Relaxed structures: Ba0.5Pb0.5Hf0.5Sn0.5O3/SrZr0.75Hf0.25O3 on Ca0.5Pb0.5HfO3(001)

Each layer is strained to the substrate's lattice, and an alloy is one ordered cell. In a superlattice, the layers' middles were held while the interfaces relaxed.

Bulk Ba0.5Pb0.5Hf0.5Sn0.5O3, strained in its (001) plane, started from a⁻a⁻c⁺ tilts (Ba0.5Pb0.5Hf0.5Sn0.5O3), relaxed in r2SCAN:
{"group": "P-1", "cell": {"a": 5.727, "b": 5.727, "c": 8.396, "alpha": 90.03, "beta": 90.03, "gamma": 90.0}, "sites": [["Ba", "2i", 0.4926, 0.0074, 0.7499], ["Hf", "1a", 0, 0, 0], ["Hf", "1h", 0.5, 0.5, 0.5], ["O", "2i", 0.0167, 0.0348, 0.2502], ["O", "2i", 0.2241, 0.2735, 0.5183], ["O", "2i", 0.226, 0.2764, 0.9817], ["O", "2i", 0.2739, 0.776, 0.5002], ["O", "2i", 0.2764, 0.7743, 0.0002], ["O", "2i", 0.4651, 0.4833, 0.2498], ["Pb", "2i", 0.0234, 0.4766, 0.25], ["Sn", "1b", 0, 0, 0.5], ["Sn", "1e", 0.5, 0.5, 0]]}

Bulk Ba0.5Pb0.5Hf0.5Sn0.5O3, strained in its (001) plane, started from a⁻a⁻c⁻ tilts (Ba0.5Pb0.5Hf0.5Sn0.5O3), relaxed in r2SCAN:
{"group": "P-1", "cell": {"a": 5.727, "b": 5.727, "c": 8.396, "alpha": 90.12, "beta": 90.15, "gamma": 90.0}, "sites": [["Ba", "2i", 0.4971, 0.9971, 0.7502], ["Hf", "1a", 0, 0, 0], ["Hf", "1h", 0.5, 0.5, 0.5], ["O", "2i", 0.0115, 0.9727, 0.2504], ["O", "2i", 0.2158, 0.7183, 0.5123], ["O", "2i", 0.2218, 0.2808, 0.9998], ["O", "2i", 0.2798, 0.7778, 0.9905], ["O", "2i", 0.2811, 0.2169, 0.5003], ["O", "2i", 0.4722, 0.5113, 0.25], ["Pb", "2i", 0.0201, 0.5207, 0.25], ["Sn", "1b", 0, 0, 0.5], ["Sn", "1e", 0.5, 0.5, 0]]}

A superlattice of the two layers (5 Ba, 9 Hf, 72 O, 6 Pb, 5 Sn, 13 Sr and 10 Zr atoms), relaxed in r2SCAN:
120
Lattice="5.727 0 0 0 5.727 0 -0.0592 -0.0514 50.0033" pbc="T T T"
O 4.031 1.156 0.095
O 4.603 4.002 0.155
Ba 2.866 0.008 2.121
O 2.642 2.919 2.103
Pb 0.041 3.019 2.133
O 0.125 5.563 2.103
O 4.441 1.57 4.085
Sn 5.717 -0.004 4.204
O 1.584 1.243 4.242
Hf 2.831 2.85 4.204
O 4.139 4.439 4.156
O 1.247 4.132 4.349
O 5.624 0.135 6.299
Pb 5.584 2.74 6.314
O 3.025 2.792 6.305
Ba 2.833 5.693 6.297
O 1.58 4.437 8.316
O 1.248 1.591 8.394
Sn 2.841 2.846 8.396
O 4.434 4.101 8.398
Hf 5.705 5.71 8.396
O 4.102 1.255 8.476
Ba 2.852 -0.005 10.494
O 2.677 2.906 10.495
Pb 0.087 2.96 10.495
O 0.038 5.549 10.499
O 4.458 1.587 12.491
O 1.576 1.216 12.597
Hf 2.83 2.837 12.594
O 4.083 4.459 12.592
Sn 5.693 5.701 12.594
O 1.202 4.087 12.697
O 5.622 0.126 14.69
Pb 5.572 2.714 14.694
O 2.983 2.768 14.694
Ba 2.808 5.68 14.695
O 1.554 4.423 16.697
O 1.219 1.578 16.78
Sn 2.813 2.832 16.793
O 4.405 4.09 16.807
Hf 5.682 5.692 16.793
O 4.082 1.245 16.881
Ba 2.826 -0.012 18.901
Pb 0.058 2.926 18.861
O 2.618 2.885 18.888
O 0.041 5.538 18.897
O 4.46 1.602 20.77
Hf 2.825 2.833 20.994
O 4.015 4.496 21
Sn 5.667 5.69 20.989
O 1.581 1.181 21.1
O 1.195 4.089 21.135
Sr 2.827 -0.02 23.02
Pb 5.609 2.677 23.045
O 5.433 0.144 23.052
O 3.057 2.684 23.065
O 1.703 4.577 24.922
O 1.044 1.708 25.011
Zr 2.779 2.792 25.166
Zr 5.689 5.638 25.154
O 3.964 1.116 25.408
O 4.488 3.991 25.393
O 0.295 0.015 27.221
Sr 5.636 2.636 27.225
O 2.448 2.911 27.242
Sr 2.826 5.514 27.221
O 3.991 1.144 29.008
O 4.472 3.993 29.02
Hf 2.806 2.813 29.303
Zr 5.662 5.671 29.3
O 1.14 1.618 29.578
O 1.613 4.474 29.594
Sr 2.775 0.114 31.362
O 3.185 2.718 31.362
Sr -0.033 2.975 31.358
O 5.279 5.584 31.369
O 1.118 1.637 33.143
O 1.625 4.5 33.145
Zr 2.803 2.814 33.441
Zr 5.666 5.678 33.441
O 3.981 1.129 33.737
O 4.488 3.991 33.739
O 0.329 0.045 35.512
Sr 5.64 2.65 35.518
O 2.418 2.905 35.521
Sr 2.831 5.512 35.518
O 3.995 1.152 37.287
O 4.463 4.006 37.285
Hf 2.803 2.814 37.582
Zr 5.667 5.677 37.582
O 1.143 1.621 37.879
O 1.611 4.475 37.877
Sr 2.776 0.115 39.645
O 3.188 2.723 39.642
Sr -0.033 2.978 39.645
O 5.278 5.582 39.651
O 1.118 1.637 41.421
O 1.626 4.5 41.426
Zr 2.805 2.814 41.717
Zr 5.666 5.678 41.719
O 3.979 1.127 42.013
O 4.49 3.99 42.018
O 0.323 0.051 43.789
Sr 5.642 2.651 43.799
O 2.424 2.901 43.793
Sr 2.83 5.514 43.798
O 3.987 1.145 45.587
O 4.472 4.002 45.577
Hf 2.797 2.815 45.849
Zr -0.053 5.676 45.855
O 1.129 1.638 46.142
O 1.628 4.495 46.117
Sr 2.791 0.106 47.917
O 3.136 2.755 47.907
Sr -0.041 2.963 47.947
O 5.338 5.585 47.936
O 1.614 4.492 49.737
O 1.149 1.599 49.784
Hf 5.653 -0.022 49.981
Zr 2.826 2.839 49.978
